Relaxed structures from a DFT study of N on O's site in a stack of amorphous HfO2 between TiN(001) electrodes with 5.2 more O per nm²

They can include metastable forms and reference structures, such as a clean host or a free molecule. Learned potentials proposed many of the starting structures, and made any amorphous part.

A periodic cell (Hf53N66O117Ti65), relaxed in r2SCAN:
301
Lattice="10.79 0 0 0 10.79 0 0.7237 -0.3621 28.615" pbc="T T T"
N 2.084 10.188 0.014
Ti 4.343 10.664 0.038
N 3.882 1.899 0.127
Ti 10.072 3.107 0.063
N 9.683 5.2 0.072
N 3.002 6.05 0.107
N 7.204 6.869 0.13
Ti 2.479 8.143 0.065
N 8.851 9.352 0.121
N 6.341 0.244 0.206
N 10.446 1.065 0.216
N 7.98 2.711 0.217
N 1.355 3.527 0.186
N 5.538 4.404 0.196
N 0.507 7.7 0.156
N 4.759 8.562 0.161
Ti 6.381 0.261 2.239
N 8.41 0.644 2.221
Ti 10.441 1.022 2.238
N 1.767 1.473 2.178
Ti 3.89 1.902 2.225
N 5.929 2.308 2.206
Ti 7.967 2.711 2.235
N 10.067 3.137 2.192
Ti 1.37 3.531 2.25
N 3.439 3.971 2.175
Ti 5.526 4.372 2.232
N 7.598 4.802 2.193
Ti 9.661 5.233 2.245
N 0.941 5.628 2.187
Ti 3.007 6.042 2.223
N 5.103 6.471 2.189
Ti 7.208 6.878 2.24
N 9.243 7.291 2.197
Ti 0.477 7.736 2.222
N 2.592 8.134 2.163
Ti 4.707 8.552 2.204
N 6.774 8.957 2.196
Ti 8.86 9.371 2.224
N 0.099 9.783 2.249
Ti 2.115 10.204 2.206
N 4.255 10.615 2.171
Ti 1.766 1.48 4.311
N 3.846 1.899 4.335
Ti 10.066 3.136 4.313
N 1.356 3.558 4.347
Ti 3.436 3.964 4.308
N 5.508 4.382 4.334
Ti 7.588 4.798 4.338
N 9.657 5.223 4.332
Ti 0.936 5.633 4.318
N 3.015 6.047 4.313
Ti 5.09 6.465 4.339
N 7.171 6.883 4.319
N 0.521 7.715 4.335
Ti 2.604 8.137 4.317
N 4.675 8.548 4.314
Ti 6.747 8.966 4.343
N 8.823 9.377 4.343
N 2.181 10.207 4.316
Ti 4.253 10.624 4.292
N 6.335 0.243 4.356
Ti 8.409 0.658 4.373
N 10.479 1.071 4.353
Ti 5.925 2.307 4.358
N 7.994 2.726 4.352
Ti 9.243 7.305 4.364
Ti 10.889 9.799 4.385
Ti 1.356 3.549 6.438
Ti 5.51 4.34 6.427
Ti 9.668 5.2 6.437
Ti 2.992 6.016 6.408
N 5.088 6.46 6.442
Ti 7.181 6.89 6.409
Ti 0.52 7.726 6.443
Ti 4.672 8.589 6.413
Ti 2.212 10.248 6.438
N 4.257 10.627 6.438
Ti 6.302 0.255 6.477
N 8.403 0.665 6.511
Ti 10.491 1.106 6.458
N 1.766 1.5 6.479
Ti 3.831 1.895 6.465
N 5.918 2.306 6.497
Ti 8.007 2.715 6.463
N 10.073 3.151 6.468
N 3.429 3.965 6.468
N 7.583 4.805 6.477
N 0.934 5.637 6.473
N 9.241 7.315 6.498
N 2.597 8.137 6.461
N 6.733 8.968 6.503
Ti 8.785 9.411 6.46
N 10.899 9.805 6.505
N 2.988 6.021 8.444
N 10.511 1.105 8.53
N 3.809 1.909 8.505
N 7.987 2.745 8.518
N 5.542 4.356 8.522
N 9.634 5.242 8.487
Ti 5.102 6.416 8.512
N 7.164 6.888 8.463
N 4.642 8.549 8.516
N 2.206 10.241 8.499
N 6.312 0.239 8.589
N 1.363 3.567 8.562
Ti 9.184 7.362 8.648
N 0.543 7.756 8.559
Ti 2.656 8.139 8.588
N 8.783 9.396 8.563
Ti 10.933 9.842 8.64
Ti 7.624 4.835 8.689
Ti 0.951 5.628 8.718
Ti 8.424 0.664 8.836
Ti 5.942 2.31 8.8
Ti 3.399 3.959 8.842
Ti 6.644 8.938 8.756
Ti 1.732 1.517 8.875
Ti 10.052 3.166 8.912
Ti 4.206 -0.068 9.037
O 5.005 6.132 10.35
O 0.67 5.797 10.504
O 2.68 7.997 10.486
O 0.28 9.808 10.511
O 8.655 0.862 10.584
O 5.74 2.432 10.584
O 9.923 3.443 10.625
O 3.643 3.795 10.628
O 7.626 4.95 10.584
O 9.331 7.415 10.569
O 6.367 8.558 10.614
O 4.095 0.27 10.738
O 1.737 1.463 10.76
Hf 0.692 7.862 11.212
Hf 5.751 4.399 11.28
Hf 9.622 5.305 11.591
Hf 4.41 7.629 11.563
Hf 7.95 8.55 11.897
Hf 3.605 2.03 11.974
Hf 0.816 0.185 12.146
O 7.281 10.517 12.382
Hf 8.326 1.482 12.455
O 7.176 3.088 12.589
O 5.512 6.141 12.71
O 10.89 6.669 12.696
O 1.572 9.142 12.659
O 9.728 9.113 12.668
O 8.325 6.614 12.819
O 2.988 6.839 12.828
O 4.731 3.696 12.973
O 4.49 9.062 12.959
O 10.293 1.411 13.106
O 2.3 3.479 13.062
O 2.385 0.885 13.216
O 9.985 4.24 13.195
O 4.841 1.219 13.596
O 6.979 8.4 13.7
Hf 3.333 5.169 13.89
Hf 5.994 10.202 13.956
Hf 9.8 7.642 14.11
Hf 0.602 3.313 14.178
Hf 2.794 8.629 14.231
Hf 6.705 6.391 14.331
O 7.387 1.233 14.449
Hf 6.128 3.015 14.429
O 7.454 4.565 14.744
O 1.595 4.953 15.004
O 0.821 7.821 15.021
Hf 3.221 0.964 15.219
O 4.956 5.101 15.168
O 4.313 9.879 15.235
O 1.812 10.149 15.287
O 3.257 6.957 15.41
O 8.62 6.646 15.514
O 9.323 9.118 15.473
O 1.618 2.131 15.703
O 4.653 2.429 15.888
O 10.145 3.432 15.912
O 6.779 9.956 15.964
O 6.182 7.316 16.106
Hf 8.709 4.687 16.411
Hf 7.881 0.858 16.45
O 9.913 0.893 16.472
O 7.228 2.8 16.462
Hf 1.445 6.471 16.529
Hf 11.05 9.552 16.461
Hf 4.612 6.344 17.006
Hf 7.921 8.225 16.993
O 3.579 0.431 17.233
O 10.513 5.634 17.176
Hf 5.044 9.758 17.275
Hf 0.469 2.301 17.408
O 0.873 8.079 17.579
O 3.999 8.181 17.622
Hf 5.533 2.74 17.695
O 5.763 4.723 17.817
O 2.809 5.714 17.827
O 0.884 0.161 17.912
O 6.41 0.814 17.903
N 9.418 1.33 17.895
O 9.209 9.528 17.893
O 8.155 6.569 18.152
O 8.491 4.257 18.356
O 6.533 8.847 18.427
O 1.981 2.232 18.701
Hf 2.67 0.323 19.077
Hf 9.99 5.906 19.119
O 10.782 3.742 19.235
O 4.59 1.972 19.342
O 5.008 6.457 19.32
O 4.581 10.165 19.422
Hf 10.109 10.491 19.41
Hf 6.891 5.369 19.532
O 6.804 3.005 19.68
Hf 8.911 2.868 19.913
Hf 6.274 0.633 20.003
Hf 3.026 6.066 19.978
O 1.041 6.403 19.955
O 9.748 7.859 19.99
O 1.26 9.809 19.991
O 3.072 4.074 20.132
O 8.312 0.789 20.22
Hf 5.332 8.326 20.256
O 10.612 1.505 20.446
O 7.185 7.205 20.524
O 8.797 5.027 20.631
Hf 1.411 2.883 20.653
O 3.151 7.986 20.735
O 2.618 1.188 20.901
Hf 4.586 3.079 21.069
Hf 0.831 8.177 21.055
O 6.497 9.759 21.236
O 5.734 4.708 21.387
O 9.95 9.77 21.454
Hf 8.544 8.108 21.704
O 5.618 1.455 21.758
O 8.951 2.863 21.975
O 0.624 4.264 21.998
O 3 5.907 22.11
O 5.303 7.429 22.156
O 10.161 7.046 22.292
Hf 9.59 0.92 22.358
O 3.985 9.976 22.432
O 3.014 2.967 22.463
Hf 9.576 4.953 22.686
Hf 2.762 0.738 22.9
O 0.706 1.316 22.968
O 7.885 6.267 23.022
O 1.498 8.414 22.989
Hf 3.543 7.852 23.071
O 8.091 10.457 23.055
Hf 5.901 -0.097 23.185
Hf 6.03 5.684 23.184
Hf 2.086 4.702 23.463
O 4.236 1.2 24.198
O 11.001 5.668 24.216
O 6.529 3.951 24.302
O 6.724 1.364 24.404
O 9.332 3.914 24.416
O 3.966 4.459 24.383
O 9.462 1.195 24.536
O 9.661 8.794 24.514
O 6.572 9.277 24.518
O 1.882 -0.074 24.579
O 2.475 6.597 24.584
O 5.032 6.791 24.565
Hf 11.266 7.686 24.677
O 4.015 9.042 24.711
O 1.258 3.298 24.813
Hf 5.016 2.825 25.09
Hf 0.643 1.441 25.229
Hf 8.384 10.135 25.163
Hf 8.01 2.64 25.311
Hf 10.561 4.605 25.991
Hf 5.59 8.272 25.992
Hf 3.709 5.743 26.067
Hf 2.945 9.888 26.134
O 1.217 8.782 26.319
O 10.189 6.655 26.544
O 6.318 2.577 26.621
O 10.223 -0.261 26.711
O 8.094 0.934 26.716
O 4.087 3.75 26.745
O 8.527 4.237 26.738
O 1.729 5.219 26.746
O 7.533 8.77 26.734
O 2.236 1.012 26.75
O 10.632 2.65 26.785
O 5.695 6.237 26.801
O 3.597 7.768 26.822
O 4.938 10.136 26.797
Ti 11.341 9.524 28.029
Ti 9.12 0.369 28.221
Ti 6.718 1.916 28.294
Ti 10.012 6.867 28.351
Ti 8.293 4.434 28.531
Ti 2.444 1.131 28.592
Ti 4.178 3.565 28.599
Ti 1.684 5.221 28.606
Ti 5.881 6.1 28.605
Ti 7.537 8.595 28.57

A periodic cell (Hf53N66O117Ti65), relaxed in r2SCAN:
301
Lattice="10.79 0 0 0 10.79 0 0.7237 -0.3621 28.615" pbc="T T T"
Ti 10.068 3.14 0.028
N 2.087 10.226 0.028
Ti 4.331 10.677 0.015
N 3.877 1.922 0.109
N 5.518 4.39 0.148
N 9.654 5.214 0.077
N 2.981 6.079 0.093
N 7.185 6.885 0.12
Ti 2.461 8.184 0.052
N 8.839 9.376 0.109
N 6.326 0.273 0.19
N 10.444 1.1 0.215
N 7.963 2.734 0.215
N 1.34 3.549 0.188
N 0.498 7.718 0.155
N 4.749 8.583 0.168
Ti 6.37 0.285 2.221
N 8.402 0.663 2.21
Ti 10.435 1.041 2.227
N 1.761 1.493 2.179
Ti 3.885 1.923 2.217
N 5.919 2.324 2.229
Ti 7.952 2.725 2.22
N 10.057 3.155 2.195
Ti 1.364 3.55 2.243
N 3.43 3.987 2.165
Ti 5.512 4.373 2.215
N 7.583 4.814 2.189
Ti 9.647 5.245 2.24
N 0.929 5.644 2.185
Ti 2.995 6.056 2.213
N 5.092 6.481 2.178
Ti 7.198 6.891 2.227
N 9.231 7.306 2.187
Ti 0.466 7.752 2.213
N 2.583 8.153 2.157
Ti 4.703 8.569 2.197
N 6.766 8.974 2.186
Ti 8.849 9.388 2.206
N 0.092 9.802 2.244
Ti 2.111 10.228 2.202
N 4.249 10.633 2.169
N 6.331 0.253 4.348
N 10.475 1.081 4.347
Ti 1.762 1.491 4.311
N 3.842 1.909 4.328
N 7.987 2.736 4.345
Ti 10.059 3.146 4.314
N 1.351 3.57 4.34
Ti 3.431 3.977 4.303
N 5.502 4.393 4.322
Ti 7.58 4.806 4.33
N 9.651 5.232 4.324
Ti 0.93 5.644 4.313
N 3.01 6.059 4.305
Ti 5.086 6.477 4.324
N 7.164 6.893 4.31
Ti 9.236 7.315 4.349
N 0.516 7.726 4.329
Ti 2.6 8.148 4.308
N 4.67 8.557 4.312
Ti 6.741 8.978 4.328
N 8.818 9.387 4.334
N 2.177 10.217 4.314
Ti 4.25 10.632 4.29
Ti 8.403 0.669 4.362
Ti 5.92 2.315 4.353
Ti 10.886 9.81 4.372
Ti 1.363 3.557 6.434
Ti 5.503 4.349 6.422
Ti 9.667 5.209 6.428
Ti 2.992 6.027 6.402
N 5.087 6.467 6.437
Ti 7.177 6.899 6.402
Ti 0.519 7.733 6.437
Ti 4.672 8.59 6.412
Ti 2.209 10.245 6.438
N 4.255 10.63 6.436
Ti 6.303 0.253 6.477
N 8.402 0.668 6.495
Ti 10.489 1.104 6.456
N 1.767 1.503 6.475
Ti 3.833 1.903 6.462
N 5.915 2.31 6.489
Ti 8.001 2.718 6.46
N 10.071 3.154 6.461
N 3.43 3.973 6.456
N 7.58 4.809 6.465
N 0.935 5.644 6.462
N 9.239 7.319 6.484
N 2.596 8.141 6.458
N 6.733 8.971 6.484
Ti 8.786 9.41 6.453
N 10.897 9.808 6.498
N 2.998 6.024 8.445
N 7.171 6.886 8.45
N 10.515 1.097 8.524
N 3.817 1.915 8.501
N 7.982 2.743 8.506
N 1.375 3.572 8.548
N 5.541 4.358 8.497
N 9.633 5.242 8.47
Ti 5.101 6.426 8.534
N 0.536 7.754 8.532
N 4.645 8.544 8.512
N 8.786 9.389 8.549
N 2.203 10.233 8.498
N 6.314 0.239 8.575
Ti 2.645 8.133 8.632
Ti 7.621 4.825 8.688
Ti 0.952 5.627 8.725
Ti 9.194 7.352 8.662
Ti 10.932 9.839 8.669
Ti 8.411 0.661 8.845
Ti 5.931 2.31 8.813
Ti 6.662 8.927 8.8
Ti 1.757 1.523 8.857
Ti 10.061 3.156 8.873
Ti 3.419 3.973 8.868
Ti 4.223 -0.09 9.021
O 5.068 6.14 10.353
O 0.675 5.792 10.488
O 2.655 7.967 10.496
O 0.269 9.79 10.525
O 8.601 0.837 10.569
O 5.701 2.425 10.59
O 9.963 3.413 10.573
O 3.694 3.846 10.64
O 7.636 4.907 10.568
O 9.328 7.371 10.558
O 6.414 8.546 10.593
O 4.141 0.22 10.713
O 1.828 1.47 10.713
Hf 5.786 4.397 11.348
Hf 0.646 7.836 11.307
Hf 9.621 5.229 11.602
Hf 4.372 7.57 11.631
Hf 3.728 2.02 11.988
Hf 7.95 8.438 11.954
Hf 0.97 0.182 12.103
O 7.375 10.387 12.419
Hf 8.408 1.367 12.511
O 7.249 2.947 12.549
O 5.496 6.086 12.726
O 10.901 6.534 12.712
O 9.763 8.886 12.686
O 1.606 9.104 12.66
O 8.306 6.48 12.82
O 2.976 6.778 12.859
O 10.42 1.37 12.974
O 2.379 3.443 13.009
O 4.819 3.636 13.027
O 4.532 8.99 12.985
O 2.534 0.824 13.162
O 9.97 4.128 13.152
O 4.959 1.145 13.587
O 6.989 8.284 13.753
Hf 3.359 5.118 13.931
Hf 0.663 3.26 14.113
Hf 6.104 10.132 14.051
Hf 9.759 7.428 14.162
Hf 2.824 8.595 14.275
Hf 6.258 2.794 14.45
Hf 6.643 6.294 14.438
O 7.502 1.108 14.462
O 7.399 4.46 14.7
O 1.594 4.915 14.973
O 0.81 7.779 14.99
Hf 3.305 0.934 15.211
O 4.916 5.197 15.234
O 4.379 9.842 15.255
O 1.88 10.09 15.277
O 1.704 2.089 15.526
O 3.2 6.975 15.493
O 9.26 8.862 15.503
O 8.547 6.45 15.556
O 10.106 0.604 15.827
O 10.142 3.289 15.769
O 4.738 2.394 15.877
O 6.825 9.935 16.016
O 6.175 7.302 16.189
Hf 11 9.533 16.318
O 7.331 2.726 16.438
Hf 8.699 4.486 16.377
Hf 1.363 6.432 16.549
Hf 8.243 0.749 16.595
Hf 7.878 8.227 17.03
Hf 11.113 1.962 17.133
Hf 4.558 6.38 17.093
O 3.541 0.441 17.218
O 10.474 5.478 17.169
Hf 5.072 9.823 17.315
O 0.573 7.961 17.558
Hf 5.645 2.739 17.705
O 4.013 8.234 17.696
O 0.832 0.045 17.842
O 9.007 9.849 17.761
O 6.424 0.782 17.921
O 5.73 4.745 17.872
O 2.724 5.779 17.907
N 9.357 1.659 18.149
O 8.352 4.357 18.349
O 8.169 6.727 18.298
O 6.499 8.873 18.498
O 1.729 2.27 18.597
Hf 2.677 0.49 19.075
Hf 9.955 6.003 19.082
O 4.489 2.03 19.254
Hf 10.087 -0.207 19.384
O 10.652 4.025 19.438
O 4.923 6.484 19.379
O 4.545 10.243 19.46
Hf 6.875 5.495 19.599
O 6.774 2.835 19.676
Hf 8.869 2.861 19.798
O 9.725 8.313 19.878
Hf 6.301 0.653 19.994
Hf 2.931 6.113 20.032
O 0.941 6.549 20.034
O 1.359 9.974 20.002
Hf 5.258 8.367 20.244
O 2.97 4.119 20.287
O 8.309 0.674 20.392
O 10.603 1.553 20.515
Hf 1.221 3.036 20.508
O 8.694 5.154 20.627
O 7.137 7.306 20.597
O 3.07 8.02 20.783
O 2.659 1.475 20.924
Hf 0.797 8.37 21.045
Hf 4.516 3.017 21.067
O 5.679 4.681 21.325
O 6.436 9.747 21.272
O 10.162 9.93 21.52
Hf 8.515 8.491 21.59
O 5.551 1.395 21.769
O 8.917 2.919 21.966
O 0.647 4.284 22.069
O 2.997 5.933 22.177
O 9.883 7.184 22.214
O 5.225 7.446 22.167
Hf 9.577 0.99 22.344
O 3.86 9.994 22.393
Hf 9.439 4.992 22.625
Hf 2.75 0.824 22.887
O 3.405 2.891 22.861
O 0.713 1.416 23.024
O 1.406 8.402 23.004
O 8.197 10.268 22.953
Hf 5.867 5.649 23.141
Hf 3.468 7.878 23.058
Hf 5.801 -0.204 23.155
O 7.734 5.955 23.21
Hf 1.992 4.801 23.512
O 6.324 3.744 24.172
O 10.904 5.739 24.189
O 4.254 0.975 24.342
O 6.875 1.086 24.334
O 9.262 3.908 24.413
O 3.88 4.633 24.449
O 9.431 1.212 24.524
O 6.591 9.183 24.452
O 1.836 -0.046 24.57
O 2.393 6.679 24.638
O 4.975 6.82 24.587
O 9.663 8.866 24.647
Hf 11.216 7.738 24.703
O 4.039 9.077 24.673
O 1.219 3.367 24.853
Hf 4.709 2.849 24.951
Hf 8.304 10.197 25.098
Hf 11.381 1.469 25.184
Hf 7.838 2.64 25.171
Hf 10.462 4.609 25.936
Hf 5.588 8.277 25.941
Hf 3.658 5.822 26.096
Hf 2.972 9.97 26.068
O 1.221 8.868 26.35
O 6.126 2.495 26.46
O 10.143 6.663 26.563
O 10.187 -0.175 26.733
O 8.036 1.043 26.732
O 2.25 1.068 26.741
O 3.994 3.778 26.734
O 8.438 4.195 26.724
O 7.506 8.824 26.732
O 10.633 2.686 26.799
O 1.671 5.263 26.753
O 5.681 6.263 26.805
O 3.583 7.84 26.823
O 4.954 10.152 26.794
Ti 11.324 9.576 27.996
Ti 6.672 1.932 28.116
Ti 9.088 0.424 28.21
Ti 9.989 6.88 28.351
Ti 8.27 4.423 28.503
Ti 7.527 8.617 28.539
Ti 2.44 1.155 28.567
Ti 4.161 3.584 28.551
Ti 1.659 5.25 28.577
Ti 5.87 6.123 28.591

A periodic cell (Hf53N65O118Ti65), relaxed in r2SCAN:
301
Lattice="10.79 0 0 0 10.79 0 0.7237 -0.3621 28.615" pbc="T T T"
Ti 10.066 3.136 0.041
N 2.088 10.224 0.023
Ti 4.33 10.679 0.024
N 3.877 1.92 0.114
N 9.656 5.214 0.073
N 2.983 6.079 0.093
N 7.188 6.884 0.12
Ti 2.466 8.177 0.06
N 8.84 9.375 0.115
N 6.329 0.272 0.193
N 10.444 1.095 0.216
N 7.964 2.733 0.216
N 1.34 3.548 0.19
N 5.522 4.392 0.154
N 0.498 7.72 0.158
N 4.749 8.58 0.165
Ti 6.37 0.285 2.227
N 8.402 0.663 2.213
Ti 10.434 1.042 2.234
N 1.761 1.493 2.179
Ti 3.885 1.922 2.221
N 5.919 2.324 2.225
Ti 7.953 2.726 2.225
N 10.056 3.155 2.194
Ti 1.362 3.55 2.245
N 3.43 3.988 2.166
Ti 5.515 4.376 2.219
N 7.584 4.814 2.189
Ti 9.646 5.245 2.242
N 0.929 5.645 2.184
Ti 2.996 6.058 2.214
N 5.093 6.482 2.178
Ti 7.196 6.891 2.23
N 9.231 7.306 2.186
Ti 0.467 7.752 2.215
N 2.583 8.153 2.158
Ti 4.703 8.569 2.2
N 6.765 8.974 2.187
Ti 8.848 9.388 2.213
N 0.091 9.802 2.243
Ti 2.111 10.226 2.205
N 4.248 10.633 2.169
N 10.473 1.083 4.35
Ti 1.761 1.493 4.312
N 3.84 1.911 4.331
N 7.986 2.737 4.348
Ti 10.058 3.148 4.314
N 1.35 3.572 4.342
Ti 3.43 3.979 4.303
N 5.5 4.394 4.325
Ti 7.579 4.808 4.333
N 9.649 5.234 4.326
Ti 0.928 5.645 4.314
N 3.008 6.06 4.306
Ti 5.084 6.477 4.328
N 7.163 6.894 4.312
N 0.514 7.728 4.33
Ti 2.598 8.15 4.309
N 4.668 8.559 4.312
Ti 6.739 8.978 4.331
N 8.816 9.389 4.336
N 2.175 10.219 4.315
Ti 4.248 10.635 4.29
N 6.329 0.254 4.35
Ti 8.402 0.67 4.366
Ti 5.918 2.317 4.356
Ti 9.234 7.316 4.353
Ti 10.883 9.812 4.376
Ti 1.358 3.561 6.434
Ti 5.502 4.35 6.423
Ti 9.664 5.209 6.431
Ti 2.988 6.029 6.403
N 5.084 6.469 6.438
Ti 7.175 6.9 6.403
Ti 0.516 7.736 6.439
Ti 4.668 8.594 6.412
Ti 2.206 10.248 6.437
N 4.253 10.633 6.439
Ti 6.3 0.258 6.475
N 8.399 0.67 6.501
Ti 10.486 1.109 6.456
N 1.765 1.507 6.48
Ti 3.832 1.905 6.462
N 5.913 2.313 6.495
Ti 7.998 2.721 6.461
N 10.068 3.158 6.464
N 3.427 3.976 6.46
N 7.578 4.811 6.47
N 0.931 5.647 6.465
N 9.236 7.321 6.489
N 2.593 8.144 6.46
N 6.729 8.974 6.49
Ti 8.782 9.414 6.454
N 10.895 9.812 6.501
N 2.991 6.027 8.445
N 10.513 1.105 8.525
N 3.816 1.919 8.504
N 7.978 2.747 8.511
N 5.537 4.361 8.509
N 9.629 5.244 8.476
Ti 5.098 6.427 8.521
N 7.165 6.889 8.454
N 0.533 7.76 8.541
N 4.639 8.55 8.514
N 2.201 10.237 8.498
N 6.31 0.242 8.58
N 1.37 3.576 8.551
Ti 9.186 7.357 8.65
Ti 2.642 8.14 8.617
N 8.781 9.392 8.553
Ti 7.618 4.828 8.684
Ti 0.948 5.631 8.721
Ti 10.929 9.846 8.659
Ti 8.408 0.663 8.83
Ti 1.755 1.529 8.841
Ti 5.927 2.313 8.814
Ti 6.652 8.931 8.788
Ti 10.057 3.16 8.882
Ti 3.41 3.978 8.859
Ti 4.219 -0.086 9.018
O 5.045 6.147 10.354
O 0.669 5.799 10.492
O 2.651 7.978 10.496
O 11.053 9.805 10.526
O 8.612 0.837 10.562
O 5.695 2.433 10.603
O 9.959 3.421 10.588
O 3.68 3.849 10.643
O 7.627 4.914 10.577
O 9.32 7.374 10.563
O 6.386 8.543 10.6
O 4.14 0.224 10.718
O 1.839 1.486 10.715
Hf 5.765 4.42 11.323
Hf 0.644 7.851 11.282
Hf 9.62 5.245 11.59
Hf 4.373 7.6 11.603
Hf 7.939 8.436 11.934
Hf 3.731 2.024 11.954
Hf 0.972 0.204 12.091
O 7.354 10.392 12.406
Hf 8.417 1.35 12.488
O 7.27 2.929 12.568
O 5.482 6.099 12.728
O 10.894 6.566 12.707
O 9.736 8.918 12.691
O 1.594 9.126 12.653
O 8.298 6.49 12.823
O 2.979 6.809 12.862
O 10.422 1.382 12.984
O 2.376 3.462 13.026
O 4.826 3.645 13.023
O 4.524 9.011 12.984
O 2.532 0.851 13.171
O 9.985 4.169 13.173
O 4.96 1.15 13.585
O 6.983 8.293 13.748
Hf 3.362 5.139 13.915
Hf 6.088 10.131 14.027
Hf 0.665 3.295 14.118
Hf 9.752 7.46 14.144
Hf 2.815 8.61 14.255
Hf 6.265 2.795 14.423
Hf 6.637 6.313 14.427
O 7.503 1.09 14.471
O 7.382 4.474 14.717
O 1.6 4.944 14.98
O 0.801 7.806 14.981
Hf 3.311 0.942 15.196
O 4.902 5.223 15.238
O 4.374 9.857 15.258
O 1.872 10.122 15.264
O 3.198 7.017 15.503
O 9.255 8.894 15.513
O 1.7 2.109 15.576
O 8.546 6.479 15.554
O 10.15 3.322 15.816
O 10.09 0.662 15.864
O 4.751 2.393 15.876
O 6.827 9.938 16.01
O 6.179 7.319 16.196
Hf 10.999 9.567 16.302
O 7.362 2.713 16.444
Hf 8.693 4.526 16.373
Hf 8.193 0.731 16.531
Hf 1.37 6.479 16.547
Hf 7.884 8.223 17.045
Hf 11.15 2.008 17.135
Hf 4.56 6.381 17.085
O 3.537 0.435 17.217
O 10.477 5.527 17.177
Hf 5.07 9.817 17.311
O 0.629 8.038 17.545
Hf 5.653 2.735 17.696
O 4.022 8.232 17.717
O 8.988 9.896 17.759
O 0.786 0.083 17.86
O 6.447 0.783 17.912
O 5.751 4.742 17.86
O 2.728 5.784 17.895
O 9.344 1.689 18.128
O 8.387 4.328 18.342
O 8.175 6.699 18.299
O 6.506 8.872 18.501
O 1.749 2.261 18.599
Hf 2.664 0.458 19.066
Hf 9.945 5.933 19.095
O 4.51 2.024 19.249
O 10.659 3.951 19.405
O 4.923 6.464 19.381
Hf 10.095 10.489 19.413
O 4.545 10.235 19.455
Hf 6.863 5.469 19.6
O 6.8 2.832 19.659
Hf 8.863 2.853 19.848
O 9.705 8.357 19.86
Hf 6.292 0.638 19.989
Hf 2.926 6.094 20.022
O 0.928 6.527 20.007
O 1.347 9.922 19.986
Hf 5.252 8.351 20.246
O 8.321 0.655 20.327
O 2.956 4.098 20.251
O 10.591 1.512 20.463
Hf 1.232 2.992 20.545
O 8.681 5.07 20.626
O 7.144 7.28 20.593
O 3.057 8.001 20.779
O 2.654 1.425 20.903
Hf 4.499 3.012 21.066
Hf 0.804 8.324 21.066
O 5.676 4.66 21.325
O 6.439 9.735 21.261
O 10.177 9.9 21.549
Hf 8.502 8.473 21.597
O 5.555 1.396 21.757
O 8.926 2.879 21.957
O 0.637 4.279 22.051
O 9.875 7.13 22.129
O 2.997 5.913 22.162
O 5.219 7.423 22.155
Hf 9.597 0.958 22.356
O 3.87 9.982 22.392
Hf 9.444 4.989 22.647
O 3.32 2.914 22.79
Hf 2.759 0.812 22.888
O 8.187 10.267 22.94
O 0.723 1.41 22.994
O 1.402 8.362 23.016
Hf 3.474 7.866 23.073
Hf 5.816 -0.202 23.164
Hf 5.862 5.627 23.156
O 7.733 5.953 23.202
Hf 2.009 4.774 23.503
O 6.351 3.733 24.183
O 10.902 5.735 24.183
O 4.279 1.014 24.298
O 6.893 1.073 24.351
O 9.278 3.888 24.407
O 3.913 4.609 24.44
O 6.595 9.174 24.447
O 9.454 1.186 24.518
O 1.856 -0.04 24.568
O 2.404 6.649 24.632
O 4.976 6.82 24.577
O 9.666 8.839 24.606
O 4.036 9.081 24.678
O 1.229 3.356 24.844
Hf 11.227 7.722 24.765
Hf 4.753 2.845 25.006
Hf 8.316 10.177 25.11
Hf 11.397 1.466 25.201
Hf 7.867 2.623 25.197
Hf 10.474 4.607 25.949
Hf 5.589 8.275 25.952
Hf 3.664 5.809 26.103
Hf 2.97 9.957 26.093
O 1.227 8.86 26.359
O 6.153 2.498 26.478
O 10.159 6.668 26.558
O 10.194 -0.196 26.731
O 8.053 1.029 26.73
O 2.253 1.063 26.739
O 4.001 3.777 26.744
O 8.453 4.201 26.719
O 7.511 8.824 26.728
O 10.637 2.68 26.795
O 1.673 5.256 26.751
O 5.684 6.26 26.799
O 3.585 7.83 26.819
O 4.954 10.15 26.791
Ti 11.329 9.573 28.027
Ti 9.099 0.413 28.216
Ti 6.687 1.922 28.154
Ti 9.991 6.882 28.363
Ti 8.271 4.425 28.506
Ti 7.526 8.62 28.549
Ti 2.441 1.157 28.578
Ti 4.166 3.581 28.576
Ti 1.66 5.245 28.587
Ti 5.873 6.125 28.594
